Relaxed structures from a DFT study of one Rh atom on free-standing monolayer h-BN with a 21.8° tilt boundary of pentagons and heptagons, with N-N bonds

They can include metastable forms and reference structures, such as a clean host or a free molecule. Learned potentials proposed many of the starting structures, and made any amorphous part.

A slab (B48N48Rh, net moment 3 μB), relaxed in r2SCAN+rVV10:
97
Lattice="13.253 0 0 0 19.338 0 0 0 14" pbc="T T F"
N 11.838 18.558 5.844
B 12.788 17.514 5.911
N 12.328 16.125 6.011
N 9.922 16.941 6.013
B 10.886 15.867 6.112
N 2.908 0.025 6.174
N 0.941 17.931 6.226
B 10.482 18.246 6.182
B 3.786 18.257 6.192
B 1.488 0.017 6.348
B 3.786 1.12 6.347
B 1.881 16.778 6.29
B 8.517 16.807 6.298
N 3.304 16.945 6.256
N 5.162 18.643 6.284
N 5.167 0.729 6.369
B 0.006 15.093 6.361
N 1.413 15.42 6.414
N 5.7 16.282 6.447
B 6.203 17.672 6.378
N 7.622 17.981 6.415
N 10.417 14.554 6.473
N 8.039 15.457 6.488
B 4.29 15.926 6.451
N 3.289 2.402 6.577
B 6.63 15.193 6.61
B 8.24 19.317 6.648
N 0.921 1.368 6.667
B 6.204 1.668 6.653
B 1.855 2.531 6.705
N 12.785 13.779 6.706
B 2.371 14.374 6.709
B 8.986 14.376 6.656
N 3.805 14.594 6.69
N 7.619 1.331 6.775
N 5.697 3.052 6.822
B 4.28 3.408 6.825
B 11.371 13.502 6.783
N 9.671 19.275 6.787
N 1.406 3.885 6.946
N 6.158 13.852 6.893
B 8.523 2.488 6.953
N 12.316 3.116 6.962
N 8.041 3.853 7.033
B 6.628 4.135 7.036
B -0.001 4.19 7.015
B 4.755 13.54 6.964
B 12.8 1.746 7.074
N 9.946 2.338 7.095
B 10.901 3.408 7.08
N 3.802 4.738 7.095
B 2.366 4.95 7.146
B 0.466 12.772 7.124
N 1.887 13.078 7.088
N 8.511 13.089 7.083
B 10.492 1.037 7.208
N 10.418 4.751 7.157
B 8.984 4.941 7.215
N 12.782 5.539 7.207
N 10.909 12.203 7.219
B 7.092 12.806 7.194
N 6.158 5.492 7.262
B 4.753 5.806 7.307
B 11.373 5.829 7.29
N 4.289 12.217 7.314
B 9.486 12.089 7.431
N 1.887 6.272 7.452
N 8.506 6.267 7.483
B 0.468 6.584 7.475
B 7.087 6.559 7.518
N 10.908 7.172 7.54
B 11.821 11.087 7.516
N 13.233 11.463 7.547
B 2.861 12.091 7.479
N 4.288 7.154 7.566
B 5.198 11.092 7.571
N 6.608 11.478 7.577
N 11.85 0.88 7.695
B 2.861 7.294 7.731
B 9.482 7.299 7.729
N 13.234 7.936 7.747
B 5.197 8.298 7.715
B 11.822 8.31 7.686
N 6.606 7.92 7.772
N 4.645 9.704 7.792
N 11.268 9.709 7.76
Rh 12.383 18.387 7.822
B 3.207 9.716 8.037
B 9.832 9.72 8.01
B 0.976 10.543 7.98
B 7.605 10.546 7.972
N 2.375 10.895 8.028
N 9.005 10.899 8.001
N 9.002 8.549 8.147
B 0.978 8.893 8.072
B 7.602 8.891 8.069
N 2.377 8.543 8.156
